Relaxed point defects in Hg2GeSe4 (I-4)

Each is one defect in a periodic cell, named by the atoms that it adds and removes. Nearby atoms may have rearranged, and its site needn't be the most stable one. Unless it was free, the lattice is the bulk crystal's, which may come from another functional.

One Se vacancy (Ge8Hg16Se31, charge +2), relaxed in r2SCAN+rVV10:
55
Lattice="-11.4435 0 0 0 -11.4435 0 -5.7218 -5.7218 11.2926" pbc="T T T"
Ge -8.566 -8.587 0.02
Hg -11.376 -5.715 0.013
Hg -5.721 -5.69 0.002
Ge -8.549 -2.861 0.005
Ge -2.894 -2.848 0.044
Ge -2.884 -8.619 0.058
Se -9.612 -10.148 1.505
Se -3.963 -10.134 1.54
Se -7.501 -7.062 1.497
Se -1.801 -7.058 1.499
Se -9.588 -4.392 1.527
Se -3.923 -4.392 1.534
Se -7.485 -1.342 1.486
Se -1.782 -1.32 1.49
Hg -11.412 -8.604 2.579
Hg -11.504 -2.968 2.613
Hg -5.74 -8.597 2.758
Hg -5.723 -2.86 2.765
Se -10.034 -12.522 4.121
Se -10.065 -6.787 4.105
Se -4.272 -12.496 4.161
Se -7.279 -10.351 4.193
Se -13.012 -10.204 4.154
Se -4.278 -6.796 4.163
Se -12.942 -4.611 4.184
Se -7.185 -4.606 4.188
Ge -11.831 -11.763 5.326
Hg -8.248 -8.187 5.303
Hg -8.654 -2.881 5.603
Hg -2.955 -2.871 5.582
Ge -5.752 -11.428 5.682
Ge -11.472 -5.722 5.692
Ge -5.684 -5.656 5.702
Hg -2.964 -8.455 5.755
Se -6.816 -13.011 7.104
Se -12.525 -12.918 7.191
Se -4.694 -9.919 7.175
Se -12.446 -7.32 7.169
Se -6.767 -7.168 7.207
Se -10.382 -4.205 7.153
Se -4.561 -4.217 7.215
Hg -14.389 -11.415 8.486
Hg -14.208 -5.759 8.463
Hg -8.634 -5.712 8.47
Hg -8.193 -11.679 8.911
Se -12.79 -15.355 9.802
Se -7.127 -15.401 9.835
Se -15.803 -13.237 9.822
Se -10.072 -13.211 9.815
Se -12.808 -9.698 9.783
Se -7.051 -9.585 9.84
Se -15.751 -7.491 9.798
Se -10.083 -7.532 9.784
Hg -11.435 -5.732 11.228
Hg -5.698 -5.725 11.236

One Se vacancy (Ge8Hg16Se31, charge -2), loosely relaxed in r2SCAN+rVV10:
55
Lattice="-11.4435 0 0 0 -11.4435 0 -5.7218 -5.7218 11.2926" pbc="T T T"
Ge -8.577 -8.575 0.003
Hg -11.353 -5.655 0.024
Ge -2.846 -2.854 0.042
Ge -8.541 -2.838 0.008
Se -3.988 -9.974 1.417
Se -9.658 -10.08 1.499
Se -7.464 -7.061 1.452
Se -1.73 -7.037 1.464
Se -3.956 -4.378 1.506
Se -7.446 -1.312 1.462
Se -1.79 -1.326 1.522
Se -9.598 -4.309 1.556
Hg -11.492 -8.594 2.844
Hg -5.779 -2.908 2.813
Hg -5.819 -8.613 2.923
Hg -11.418 -2.786 2.873
Se -13.09 -10.379 3.983
Se -4.232 -12.596 4.128
Se -4.293 -6.76 4.129
Se -12.79 -4.754 4.13
Se -10.072 -12.427 4.212
Se -7.241 -10.393 4.196
Se -7.273 -4.617 4.218
Se -9.837 -7.258 4.525
Hg -2.866 -8.588 5.474
Hg -8.597 -14.129 5.586
Ge -5.717 -11.49 5.626
Hg -14.168 -2.878 5.566
Ge -11.363 -5.849 5.697
Ge -5.746 -5.719 5.697
Ge -11.487 -11.033 5.757
Hg -9.176 -9.252 6.33
Se -12.495 -12.894 7.086
Se -4.626 -9.938 7.074
Se -6.753 -7.263 7.133
Se -10.345 -4.242 7.113
Se -4.559 -4.188 7.086
Se -6.764 -12.95 7.17
Se -12.549 -7.317 7.152
Hg -8.638 -11.099 8.2
Hg -14.324 -11.504 8.328
Hg -8.543 -5.777 8.314
Hg -14.299 -5.729 8.41
Se -9.937 -13.052 9.657
Se -12.823 -15.365 9.773
Se -7.119 -15.405 9.773
Se -15.802 -13.192 9.823
Se -12.843 -9.7 9.764
Se -15.767 -7.472 9.814
Se -10.038 -7.514 9.785
Se -7.023 -9.616 9.912
Ge -8.567 -14.218 11.23
Hg -11.422 -11.462 11.194
Hg -11.393 -5.694 11.199
Hg -5.738 -17.14 11.27

One Se vacancy (Ge8Hg16Se31, charge -1, atomic moments summing to 0.7 μB), relaxed in r2SCAN+rVV10:
55
Lattice="-11.4435 0 0 0 -11.4435 0 -5.7218 -5.7218 11.2926" pbc="T T T"
Ge -8.551 -2.837 0.003
Ge -2.873 -2.836 0.035
Se -9.651 -10.075 1.488
Se -3.982 -9.984 1.451
Se -7.484 -7.048 1.458
Se -1.727 -7.027 1.472
Se -3.939 -4.373 1.515
Se -9.622 -4.338 1.519
Se -7.458 -1.314 1.467
Se -1.787 -1.316 1.507
Hg -11.439 -8.542 2.798
Hg -11.469 -2.855 2.794
Hg -5.753 -2.88 2.806
Hg -5.838 -8.61 2.903
Se -10.02 -12.519 4.134
Se -12.97 -10.347 4.085
Se -4.286 -6.793 4.134
Se -4.212 -12.569 4.153
Se -7.26 -10.377 4.215
Se -12.822 -4.734 4.169
Se -7.243 -4.632 4.176
Se -9.836 -7.223 4.528
Hg -2.855 -8.563 5.539
Hg -8.575 -14.213 5.585
Ge -5.719 -11.466 5.628
Hg -14.184 -2.861 5.613
Ge -11.37 -11.219 5.68
Ge -11.366 -5.828 5.712
Ge -5.759 -5.754 5.682
Hg -9.251 -9.295 6.264
Se -12.447 -12.869 7.129
Se -4.629 -9.927 7.089
Se -6.82 -7.293 7.11
Se -10.341 -4.22 7.123
Se -4.591 -4.214 7.087
Se -6.806 -12.926 7.158
Se -12.536 -7.289 7.184
Hg -8.628 -11.134 8.236
Hg -8.542 -5.755 8.335
Hg -14.312 -11.451 8.357
Hg -14.305 -5.713 8.442
Se -9.963 -13.06 9.69
Se -12.816 -15.35 9.768
Se -7.123 -15.385 9.778
Se -15.789 -13.192 9.784
Se -12.823 -9.681 9.774
Se -15.782 -7.473 9.81
Se -10.056 -7.494 9.779
Se -7.064 -9.599 9.864
Hg -11.426 -11.445 11.229
Hg -11.405 -5.683 11.214
Hg -5.733 -17.122 11.257
Ge -14.3 -14.282 11.286
Ge -8.572 -14.223 11.254
Hg -17.105 -11.391 11.258

One Hg vacancy (Ge8Hg15Se32, charge -2), relaxed in r2SCAN+rVV10:
55
Lattice="-11.4435 0 0 0 -11.4435 0 -5.7218 -5.7218 11.2926" pbc="T T T"
Ge -8.588 -8.621 0.076
Ge -2.863 -2.834 0.066
Se -9.651 -10.178 1.432
Se -1.757 -1.266 1.36
Se -3.944 -10.098 1.484
Se -1.788 -7.078 1.489
Se -7.479 -7.05 1.491
Se -9.648 -4.374 1.523
Se -3.95 -4.401 1.517
Se -7.485 -1.36 1.459
Hg -11.399 -8.671 2.583
Hg -11.525 -2.796 2.593
Hg -5.738 -8.612 2.741
Hg -5.719 -2.844 2.75
Se -10.026 -6.833 4.142
Se -12.891 -4.614 4.15
Se -10.003 -12.569 4.153
Se -4.241 -12.519 4.161
Se -7.212 -10.363 4.164
Se -12.911 -10.322 4.16
Se -4.272 -6.837 4.175
Se -7.19 -4.612 4.174
Hg -8.596 -14.293 5.629
Hg -14.277 -8.564 5.637
Hg -8.578 -8.541 5.574
Hg -2.849 -2.864 5.584
Ge -11.449 -11.446 5.652
Ge -5.726 -11.446 5.678
Ge -11.45 -5.725 5.676
Ge -5.729 -5.727 5.683
Se -10.334 -9.946 7.117
Se -4.593 -4.235 7.133
Se -12.535 -12.951 7.153
Se -6.782 -12.987 7.172
Se -4.642 -9.919 7.151
Se -12.544 -7.202 7.19
Se -6.836 -7.224 7.165
Se -10.325 -4.247 7.156
Hg -8.591 -11.482 8.439
Hg -14.313 -11.425 8.457
Hg -14.421 -5.819 8.616
Hg -8.492 -5.635 8.614
Se -12.856 -15.388 9.797
Se -15.756 -13.203 9.837
Se -10.088 -13.219 9.811
Se -12.818 -9.667 9.815
Se -7.15 -9.698 9.824
Se -10.048 -7.506 9.788
Se -6.996 -15.437 9.951
Se -15.909 -7.455 9.959
Hg -11.434 -5.714 11.213
Ge -8.544 -14.326 11.258
Hg -11.435 -11.431 11.26
Hg -5.714 -11.431 11.271
Ge -14.357 -8.57 11.265

One Hg vacancy (Ge8Hg15Se32, charge -1, atomic moments summing to 0.7 μB), relaxed in r2SCAN+rVV10:
55
Lattice="-11.4435 0 0 0 -11.4435 0 -5.7218 -5.7218 11.2926" pbc="T T T"
Ge -2.797 -8.668 0.063
Ge -8.598 -8.608 0.078
Se -1.754 -1.222 1.278
Se -7.457 -7.004 1.434
Se -9.597 -10.158 1.498
Se -1.764 -7.088 1.509
Se -9.663 -4.364 1.521
Se -3.904 -4.353 1.496
Se -7.483 -1.369 1.451
Se -4.017 -10.085 1.56
Hg -11.393 -8.681 2.611
Hg -11.543 -2.777 2.58
Hg -5.794 -8.544 2.802
Hg -5.726 -2.854 2.76
Se -10.033 -12.535 4.122
Se -4.229 -12.541 4.149
Se -10.013 -6.817 4.144
Se -12.886 -4.574 4.148
Se -7.226 -10.363 4.158
Se -12.936 -10.315 4.166
Se -4.262 -6.797 4.176
Se -7.199 -4.621 4.153
Hg -8.58 -14.249 5.54
Hg -14.254 -8.524 5.637
Hg -8.591 -8.536 5.582
Hg -2.878 -2.877 5.636
Ge -11.475 -11.444 5.654
Ge -5.706 -11.421 5.657
Ge -11.425 -5.694 5.67
Ge -5.735 -5.71 5.685
Se -6.784 -12.969 7.129
Se -10.357 -9.94 7.117
Se -4.626 -9.908 7.142
Se -10.302 -4.178 7.14
Se -12.538 -12.958 7.165
Se -6.831 -7.22 7.163
Se -12.543 -7.147 7.186
Se -4.637 -4.22 7.164
Hg -8.595 -11.47 8.387
Hg -14.356 -11.467 8.469
Hg -8.515 -5.59 8.511
Hg -14.434 -5.78 8.643
Se -10.097 -7.48 9.738
Se -12.86 -15.368 9.8
Se -9.961 -13.314 9.796
Se -15.834 -13.248 9.849
Se -12.806 -9.722 9.804
Se -7.147 -9.688 9.781
Se -15.878 -7.519 9.899
Se -6.983 -15.894 10.349
Hg -11.341 -11.468 11.214
Hg -11.443 -5.7 11.221
Hg -5.717 -11.402 11.26
Ge -14.328 -8.59 11.26
Ge -8.612 -8.542 11.264

One Ge vacancy (Ge7Hg16Se32, charge -4), loosely relaxed in r2SCAN+rVV10:
55
Lattice="-11.4435 0 0 0 -11.4435 0 -5.7218 -5.7218 11.2926" pbc="T T T"
Ge -8.609 -8.607 0.032
Ge -2.888 -8.581 0.033
Ge -8.575 -2.86 0.04
Ge -2.854 -2.843 0.017
Hg -11.441 -11.421 0.05
Se -7.463 -7.078 1.464
Se -1.744 -7.097 1.485
Se -9.662 -4.383 1.508
Se -3.963 -4.377 1.485
Se -7.476 -1.356 1.519
Se -1.781 -1.37 1.524
Se -9.657 -10.087 1.561
Se -3.936 -10.098 1.555
Hg -5.783 -8.634 2.826
Hg -5.673 -2.825 2.836
Hg -11.314 -2.768 2.932
Hg -11.648 -8.746 2.967
Se -9.997 -6.809 4.121
Se -12.936 -4.643 4.124
Se -4.217 -12.526 4.216
Se -7.244 -10.346 4.227
Se -4.28 -6.844 4.189
Se -7.172 -4.624 4.177
Se -10.227 -12.399 4.329
Se -12.627 -10.534 4.479
Hg -8.603 -14.087 5.297
Hg -2.841 -8.804 5.319
Ge -11.453 -5.724 5.642
Hg -14.067 -14.244 5.749
Ge -5.734 -11.45 5.694
Ge -5.717 -5.72 5.696
Hg -8.778 -8.575 5.777
Se -12.449 -12.856 7.122
Se -10.411 -9.956 7.127
Se -12.527 -7.267 7.102
Se -10.355 -4.168 7.057
Se -4.616 -4.185 7.117
Se -6.793 -13.002 7.155
Se -4.667 -9.926 7.159
Se -6.789 -7.236 7.167
Hg -14.296 -11.562 8.226
Hg -8.628 -11.366 8.176
Hg -14.257 -5.723 8.33
Hg -8.66 -5.72 8.325
Se -12.833 -15.388 9.812
Se -7.161 -15.449 9.83
Se -15.817 -13.227 9.85
Se -10.026 -13.206 9.78
Se -12.897 -9.673 9.783
Se -7.103 -9.665 9.831
Se -10.079 -7.49 9.806
Se -15.754 -7.431 9.84
Hg -11.439 -11.422 11.153
Hg -5.724 -11.417 11.256
Hg -11.431 -5.702 11.251

One Ge vacancy (Ge7Hg16Se32, charge -3, atomic moments summing to 0.7 μB), loosely relaxed in r2SCAN+rVV10:
55
Lattice="-11.4435 0 0 0 -11.4435 0 -5.7218 -5.7218 11.2926" pbc="T T T"
Hg -11.441 -11.409 0.01
Ge -2.894 -8.585 0.022
Ge -8.592 -2.871 0.047
Ge -8.632 -8.603 0.05
Se -3.948 -10.122 1.521
Se -7.49 -7.08 1.494
Se -1.739 -7.132 1.506
Se -9.705 -4.393 1.491
Se -3.956 -4.392 1.476
Se -7.48 -1.369 1.531
Se -1.776 -1.395 1.47
Se -9.685 -10.098 1.569
Hg -5.766 -8.636 2.788
Hg -5.635 -2.813 2.829
Hg -11.378 -2.792 2.926
Hg -11.661 -8.756 2.997
Se -10.005 -6.783 4.126
Se -12.958 -4.632 4.143
Se -7.135 -4.641 4.141
Se -4.178 -12.494 4.227
Se -10.095 -12.447 4.19
Se -7.231 -10.347 4.221
Se -4.248 -6.888 4.195
Se -12.355 -10.472 4.81
Hg -8.598 -2.716 5.308
Hg -2.763 -8.761 5.404
Ge -5.719 -11.437 5.7
Hg -8.687 -8.539 5.698
Ge -11.445 -5.682 5.653
Ge -5.701 -5.741 5.676
Hg -14.053 -14.215 5.762
Se -6.822 -12.992 7.137
Se -10.505 -9.83 7.053
Se -4.631 -4.184 7.094
Se -10.326 -4.134 7.058
Se -12.431 -12.895 7.211
Se -4.653 -9.919 7.166
Se -12.515 -7.171 7.164
Se -6.798 -7.238 7.169
Hg -8.753 -11.418 8.054
Hg -14.302 -11.553 8.245
Hg -8.65 -5.7 8.342
Hg -14.313 -5.688 8.384
Se -12.847 -15.385 9.835
Se -7.155 -15.427 9.811
Se -15.821 -13.232 9.842
Se -10.059 -13.202 9.786
Se -12.904 -9.68 9.796
Se -7.192 -9.74 9.758
Se -15.774 -7.457 9.836
Se -10.085 -7.498 9.77
Hg -11.472 -11.432 11.189
Hg -5.76 -11.425 11.225
Hg -11.482 -5.741 11.238
Ge -8.594 -8.594 11.272

One interstitial Se atom (Ge8Hg16Se33, charge -2), loosely relaxed in r2SCAN+rVV10:
57
Lattice="-11.4435 0 0 0 -11.4435 0 -5.7218 -5.7218 11.2926" pbc="T T T"
Ge -2.5 -3.04 0.009
Ge -2.952 -8.647 0.055
Hg -0.092 -0.047 0.089
Ge -8.447 -2.79 0.226
Se -11.788 -3.797 0.85
Se -1.831 -7.058 1.349
Se -7.585 -7.042 1.42
Se -7.329 -1.082 1.445
Se -9.696 -10.066 1.517
Se -3.924 -4.397 1.499
Se -2.047 -1.078 1.525
Se -4.109 -10.053 1.556
Se -9.115 -4.131 1.96
Hg -5.626 -2.731 2.585
Hg -11.514 -8.47 2.693
Hg -5.852 -8.492 2.798
Hg -11.945 -2.565 3.217
Se -7.089 -4.599 4.009
Se -10.033 -12.526 4.141
Se -12.959 -10.286 4.093
Se -4.249 -6.838 4.147
Se -4.223 -12.53 4.237
Se -7.238 -10.332 4.218
Se -10.015 -6.781 4.184
Se -13.082 -4.668 4.336
Hg -8.547 -2.938 5.456
Ge -11.498 -11.373 5.622
Hg -14.284 -8.546 5.613
Ge -5.719 -5.693 5.642
Ge -5.744 -11.449 5.689
Hg -8.655 -8.562 5.681
Ge -11.481 -5.722 5.726
Hg -2.986 -14.287 5.829
Se -6.829 -13.042 7.079
Se -12.523 -12.912 7.143
Se -10.393 -9.99 7.13
Se -4.615 -9.923 7.14
Se -6.759 -7.26 7.101
Se -10.297 -4.207 7.109
Se -12.488 -7.279 7.213
Se -4.639 -4.318 7.253
Hg -8.575 -5.824 8.419
Hg -8.699 -11.698 8.528
Hg -14.244 -11.324 8.459
Hg -14.358 -5.899 8.54
Se -7.364 -9.636 9.152
Se -15.694 -13.346 9.632
Se -12.849 -15.434 9.736
Se -7.175 -15.418 9.839
Se -10.213 -13.32 9.846
Se -9.936 -7.56 9.833
Se -12.795 -9.589 9.851
Se -15.782 -7.542 9.988
Hg -5.592 -11.606 10.861
Hg -11.277 -5.74 11.041
Ge -14.277 -14.371 11.281
Hg -11.421 -11.377 11.29

One interstitial Hg atom (Ge8Hg17Se32, charge +2), relaxed in r2SCAN+rVV10:
57
Lattice="-11.4435 0 0 0 -11.4435 0 -5.7218 -5.7218 11.2926" pbc="T T T"
Ge -8.635 -8.616 0.01
Ge -8.555 -2.838 0.001
Se -1.415 -7.259 1.303
Se -4.319 -4.178 1.297
Se -9.64 -10.17 1.508
Se -3.909 -10.124 1.533
Se -7.558 -7.07 1.478
Se -9.597 -4.384 1.51
Se -7.509 -1.285 1.45
Se -1.809 -1.333 1.512
Hg -5.886 -8.758 2.569
Hg -11.295 -2.7 2.574
Hg -2.844 -5.687 2.82
Hg -11.3 -8.743 3.003
Hg -5.899 -2.691 3.007
Se -9.92 -12.52 4.196
Se -4.249 -12.469 4.188
Se -12.926 -10.421 4.192
Se -7.26 -10.37 4.19
Se -9.968 -6.78 4.16
Se -7.206 -4.666 4.156
Se -4.421 -7.144 4.341
Se -12.733 -4.287 4.375
Hg -8.556 -8.546 5.642
Hg -8.585 -2.878 5.648
Ge -11.411 -11.473 5.707
Ge -5.76 -11.417 5.701
Ge -11.409 -5.76 5.732
Ge -5.747 -5.701 5.715
Hg -2.967 -14.115 5.809
Hg -14.186 -8.729 5.785
Se -10.351 -9.907 7.144
Se -12.463 -12.963 7.243
Se -6.795 -12.983 7.173
Se -4.678 -9.933 7.202
Se -12.51 -7.249 7.214
Se -6.794 -7.237 7.193
Se -10.347 -4.219 7.175
Se -4.639 -4.21 7.179
Hg -14.321 -11.458 8.409
Hg -8.586 -11.444 8.376
Hg -8.575 -5.726 8.429
Hg -14.311 -5.726 8.477
Se -12.848 -9.644 9.749
Se -12.836 -15.373 9.808
Se -7.107 -15.41 9.788
Se -15.799 -13.251 9.754
Se -10.037 -13.24 9.773
Se -7.14 -9.649 9.784
Se -15.8 -7.502 9.807
Se -10.066 -7.472 9.771
Hg -11.635 -11.601 11.042
Hg -16.971 -11.276 11.063
Hg -11.426 -5.707 11.21
Hg -5.719 -5.709 11.237
Ge -8.597 -14.356 11.285
Ge -8.583 -8.531 11.276

One interstitial Ge atom (Ge9Hg16Se32, charge +4), relaxed in r2SCAN+rVV10:
57
Lattice="-11.4435 0 0 0 -11.4435 0 -5.7218 -5.7218 11.2926" pbc="T T T"
Se -1.51 -7.112 1.416
Se -4.158 -4.263 1.413
Se -7.46 -1.246 1.419
Se -9.65 -10.153 1.471
Se -3.893 -10.128 1.525
Se -7.565 -7.07 1.503
Se -9.556 -4.35 1.521
Se -1.781 -1.289 1.489
Hg -5.92 -8.832 2.472
Hg -11.256 -2.636 2.491
Ge -2.83 -5.694 2.818
Hg -11.218 -8.734 3.043
Hg -5.927 -2.638 3.039
Se -4.238 -12.414 4.126
Se -12.888 -10.426 4.119
Se -9.92 -6.758 4.139
Se -7.198 -4.638 4.116
Se -9.889 -12.533 4.169
Se -7.264 -10.328 4.194
Se -4.289 -7.013 4.195
Se -12.84 -4.392 4.236
Hg -8.564 -14.301 5.655
Ge -11.383 -11.468 5.661
Ge -5.745 -11.386 5.67
Hg -8.524 -8.514 5.682
Ge -11.41 -5.833 5.701
Ge -5.7 -5.583 5.674
Hg -2.998 -14.015 5.792
Hg -14.12 -8.788 5.753
Se -10.352 -9.895 7.119
Se -4.641 -9.883 7.148
Se -6.703 -7.169 7.132
Se -10.39 -4.225 7.104
Se -12.459 -12.963 7.183
Se -6.758 -12.961 7.154
Se -12.523 -7.265 7.203
Se -4.588 -4.155 7.17
Hg -8.579 -11.438 8.303
Hg -14.284 -11.417 8.39
Hg -8.549 -5.687 8.402
Hg -14.287 -5.704 8.495
Se -15.791 -13.217 9.748
Se -7.095 -9.667 9.738
Se -12.81 -15.343 9.786
Se -7.125 -15.316 9.821
Se -10.054 -13.184 9.757
Se -12.794 -9.626 9.763
Se -15.776 -7.496 9.784
Se -10.001 -7.513 9.777
Hg -11.692 -11.619 11.046
Hg -16.856 -11.196 11.014
Hg -11.39 -5.707 11.136
Hg -5.698 -5.676 11.164
Ge -14.343 -14.321 11.285
Ge -8.675 -14.311 11.289
Ge -14.244 -8.528 11.286
Ge -8.46 -8.528 11.259

One interstitial Ge atom (Ge9Hg16Se32, charge +2), loosely relaxed in r2SCAN+rVV10:
57
Lattice="-11.4435 0 0 0 -11.4435 0 -5.7218 -5.7218 11.2926" pbc="T T T"
Ge -8.589 -8.624 0.007
Ge -8.555 -2.845 0.026
Se -1.53 -7.355 1.394
Se -4.145 -4.286 1.394
Se -9.634 -10.174 1.48
Se -3.991 -10.138 1.513
Se -7.546 -7.091 1.497
Se -9.63 -4.347 1.535
Se -7.467 -1.323 1.475
Se -1.823 -1.312 1.483
Ge -1.745 -4.905 1.888
Hg -11.294 -2.619 2.718
Hg -5.717 -8.552 2.781
Hg -5.865 -2.734 3.044
Hg -11.234 -8.779 3.055
Se -7.206 -10.316 4.144
Se -9.964 -6.764 4.148
Se -4.201 -6.776 4.114
Se -9.882 -12.462 4.23
Se -4.236 -12.47 4.187
Se -12.946 -10.399 4.183
Se -7.221 -4.665 4.161
Se -12.883 -4.362 4.395
Hg -8.57 -8.573 5.629
Hg -2.881 -8.562 5.579
Ge -5.701 -5.745 5.644
Ge -11.446 -11.449 5.706
Ge -5.753 -11.388 5.679
Ge -11.442 -5.774 5.707
Hg -8.568 -2.875 5.666
Hg -3.061 -14.122 5.887
Se -10.368 -9.902 7.148
Se -4.645 -9.886 7.143
Se -6.768 -7.267 7.134
Se -10.368 -4.227 7.142
Se -12.488 -12.967 7.215
Se -6.779 -12.95 7.162
Se -12.537 -7.284 7.161
Se -4.693 -4.26 7.203
Hg -14.302 -11.39 8.365
Hg -8.58 -11.422 8.373
Hg -14.304 -5.756 8.448
Hg -8.548 -5.728 8.356
Se -15.742 -13.262 9.72
Se -10.056 -13.226 9.742
Se -10.09 -7.455 9.711
Se -12.833 -15.392 9.773
Se -7.135 -15.396 9.78
Se -12.821 -9.656 9.798
Se -7.132 -9.659 9.799
Se -15.786 -7.511 9.817
Hg -16.901 -11.36 11.031
Hg -11.628 -11.619 11.087
Ge -8.63 -8.491 11.231
Hg -11.454 -5.713 11.204
Hg -5.731 -5.704 11.211
Ge -8.676 -14.393 11.267

One interstitial Ge atom (Ge9Hg16Se32, charge +3, atomic moments summing to 0.7 μB), relaxed in r2SCAN+rVV10:
57
Lattice="-11.4435 0 0 0 -11.4435 0 -5.7218 -5.7218 11.2926" pbc="T T T"
Se -1.438 -7.209 1.273
Se -4.199 -4.223 1.376
Se -7.47 -1.266 1.432
Se -9.631 -10.142 1.479
Se -3.881 -10.121 1.499
Se -7.545 -7.057 1.485
Se -9.57 -4.357 1.511
Se -1.781 -1.296 1.485
Hg -5.879 -8.79 2.5
Hg -11.257 -2.641 2.526
Ge -2.778 -5.716 2.82
Hg -11.257 -8.709 2.994
Hg -5.906 -2.661 3.032
Se -4.235 -12.425 4.144
Se -12.898 -10.402 4.135
Se -9.946 -6.747 4.14
Se -7.209 -4.636 4.138
Se -9.888 -12.504 4.176
Se -7.25 -10.331 4.174
Se -4.372 -7.04 4.257
Se -12.768 -4.289 4.321
Hg -8.544 -8.52 5.641
Hg -8.578 -14.294 5.656
Ge -11.392 -11.45 5.668
Ge -5.743 -11.382 5.673
Hg -14.161 -8.731 5.733
Ge -11.404 -5.766 5.714
Ge -5.736 -5.626 5.702
Hg -2.989 -14.047 5.801
Se -10.347 -9.883 7.12
Se -6.747 -7.204 7.148
Se -6.764 -12.952 7.151
Se -12.455 -12.943 7.195
Se -4.641 -9.892 7.161
Se -12.516 -7.241 7.187
Se -10.356 -4.21 7.152
Se -4.614 -4.171 7.179
Hg -8.571 -11.42 8.327
Hg -14.288 -11.418 8.394
Hg -8.569 -5.729 8.41
Hg -14.291 -5.705 8.48
Se -15.779 -13.223 9.736
Se -10.032 -13.205 9.735
Se -7.102 -9.642 9.748
Se -7.098 -15.387 9.753
Se -12.81 -15.35 9.787
Se -12.799 -9.635 9.758
Se -15.769 -7.497 9.789
Se -10.038 -7.512 9.772
Hg -11.629 -11.604 11.05
Hg -16.898 -11.225 11.027
Ge -8.613 -14.353 11.231
Hg -11.402 -5.706 11.161
Hg -5.687 -5.682 11.191
Ge -14.334 -14.313 11.282
Ge -14.245 -8.541 11.285
Ge -8.509 -8.528 11.264

Se in place of one Hg atom (Ge8Hg15Se33, charge +2), relaxed in r2SCAN+rVV10:
56
Lattice="-11.4435 0 0 0 -11.4435 0 -5.7218 -5.7218 11.2926" pbc="T T T"
Ge -8.565 -8.549 0.005
Ge -2.889 -2.899 0.038
Ge -8.565 -2.816 0.041
Ge -2.853 -8.679 0.056
Se -9.743 -10.104 1.507
Se -3.953 -10.139 1.546
Se -7.5 -7.068 1.497
Se -9.621 -4.342 1.543
Se -1.789 -1.369 1.484
Se -7.508 -1.282 1.52
Se -1.546 -7.233 1.621
Se -3.928 -4.414 1.553
Se -11.437 -8.679 2.816
Hg -5.74 -8.585 2.789
Hg -11.465 -2.868 2.776
Hg -5.721 -2.85 2.907
Se -10.013 -12.515 4.144
Se -13.123 -10.456 4.078
Se -4.289 -6.775 4.135
Se -9.837 -6.665 4.112
Se -12.926 -4.636 4.147
Se -4.168 -12.499 4.206
Se -7.19 -10.368 4.161
Se -7.296 -4.612 4.201
Ge -11.522 -11.48 5.635
Hg -8.571 -8.577 5.584
Hg -2.887 -8.5 5.605
Ge -11.41 -5.67 5.643
Hg -8.613 -14.201 5.67
Ge -5.697 -11.403 5.688
Ge -5.772 -5.734 5.674
Hg -14.294 -2.914 5.654
Se -10.415 -9.916 7.056
Se -4.615 -9.876 7.146
Se -12.472 -7.253 7.093
Se -4.662 -4.225 7.143
Se -12.545 -12.967 7.183
Se -6.764 -12.944 7.169
Se -6.827 -7.261 7.166
Se -10.374 -4.176 7.168
Hg -8.632 -11.433 8.319
Hg -14.314 -11.413 8.433
Hg -14.269 -5.725 8.353
Hg -8.622 -5.74 8.412
Se -12.827 -15.41 9.83
Se -7.109 -15.392 9.792
Se -15.8 -13.234 9.793
Se -7.155 -9.717 9.815
Se -12.834 -9.646 9.818
Se -15.743 -7.484 9.781
Se -10.066 -7.527 9.796
Se -9.989 -13.162 9.919
Hg -16.975 -11.294 11.141
Hg -5.837 -5.841 11.122
Hg -11.419 -5.762 11.246
Hg -11.457 -11.378 11.283

Se in place of one Hg atom (Ge8Hg15Se33, charge +1, atomic moments summing to 0.7 μB), relaxed in r2SCAN+rVV10:
56
Lattice="-11.4435 0 0 0 -11.4435 0 -5.7218 -5.7218 11.2926" pbc="T T T"
Ge -2.885 -8.617 0.037
Ge -2.866 -2.87 0.041
Ge -8.558 -2.839 0.036
Se -9.614 -10.133 1.432
Se -3.945 -10.117 1.54
Se -7.484 -7.063 1.484
Se -3.906 -4.394 1.546
Se -7.466 -1.336 1.512
Se -1.754 -1.336 1.471
Se -1.642 -7.161 1.569
Se -9.621 -4.352 1.552
Se -11.703 -8.895 2.563
Hg -5.744 -8.591 2.79
Hg -11.464 -2.858 2.782
Hg -5.721 -2.878 2.9
Se -9.913 -6.702 4.138
Se -10.009 -12.5 4.154
Se -4.221 -12.526 4.202
Se -13.127 -10.441 4.189
Se -7.208 -10.354 4.175
Se -4.284 -6.78 4.153
Se -12.912 -4.625 4.171
Se -7.266 -4.624 4.195
Hg -8.611 -8.528 5.549
Hg -8.612 -14.234 5.649
Hg -14.299 -2.898 5.648
Ge -11.489 -11.453 5.675
Ge -5.723 -11.42 5.689
Hg -2.886 -8.478 5.653
Ge -11.391 -5.68 5.663
Ge -5.761 -5.73 5.688
Se -10.386 -9.904 7.098
Se -12.47 -7.239 7.13
Se -12.539 -12.963 7.185
Se -6.783 -12.956 7.174
Se -4.636 -9.897 7.154
Se -6.821 -7.259 7.171
Se -10.366 -4.167 7.183
Se -4.65 -4.222 7.157
Hg -14.314 -11.415 8.43
Hg -8.628 -11.444 8.352
Hg -14.277 -5.735 8.39
Hg -8.596 -5.72 8.419
Se -12.791 -15.4 9.782
Se -7.117 -15.375 9.814
Se -15.778 -13.229 9.795
Se -12.822 -9.656 9.812
Se -7.144 -9.716 9.822
Se -15.75 -7.512 9.783
Se -10.051 -7.51 9.804
Se -10.046 -13.17 9.865
Hg -16.987 -11.318 11.162
Hg -5.732 -5.761 11.161
Ge -14.25 -14.29 11.279
Hg -11.433 -11.375 11.288
Hg -11.422 -5.734 11.25
